Relaxed crystal structures

Co5Ir (P-62m), relaxed in r2SCAN:
{"group": "P-62m", "cell": {"a": 4.399, "c": 4.083}, "sites": [["Co", "2c", "1/3", "2/3", 0], ["Co", "3g", 0.3425, 0, 0.5], ["Ir", "1a", 0, 0, 0]]}

FeIr8 (I4/mmm), relaxed in r2SCAN:
{"group": "I4/mmm", "cell": {"a": 8.118, "c": 3.827}, "sites": [["Fe", "2a", 0, 0, 0], ["Ir", "8h", 0.3344, 0.3344, 0], ["Ir", "8i", 0.3325, 0, 0]]}

MgPd4 (I4/m), relaxed in r2SCAN:
{"group": "I4/m", "cell": {"a": 6.176, "c": 3.968}, "sites": [["Mg", "2a", 0, 0, 0], ["Pd", "8h", 0.1991, 0.3992, 0]]}

Fe5Pt3 (P4/mmm), relaxed in r2SCAN:
{"group": "P4/mmm", "cell": {"a": 3.795, "c": 7.511}, "sites": [["Pt", "1a", 0, 0, 0], ["Pt", "1c", 0.5, 0.5, 0], ["Fe", "4i", 0, 0.5, 0.2516], ["Pt", "1b", 0, 0, 0.5], ["Fe", "1d", 0.5, 0.5, 0.5]]}

Fe5Ni4 (I4/mmm), relaxed in r2SCAN:
{"group": "I4/mmm", "cell": {"a": 7.484, "c": 3.64}, "sites": [["Fe", "2a", 0, 0, 0], ["Fe", "8i", 0.3261, 0, 0], ["Ni", "8h", 0.3322, 0.3322, 0]]}

Fe5Ni4 (I4/mmm), relaxed in r2SCAN:
{"group": "I4/mmm", "cell": {"a": 2.508, "c": 32.183}, "sites": [["Fe", "2a", 0, 0, 0], ["Fe", "4e", 0, 0, 0.1101], ["Fe", "4e", 0, 0, 0.2199], ["Ni", "4e", 0, 0, 0.3349], ["Ni", "4e", 0, 0, 0.445]]}
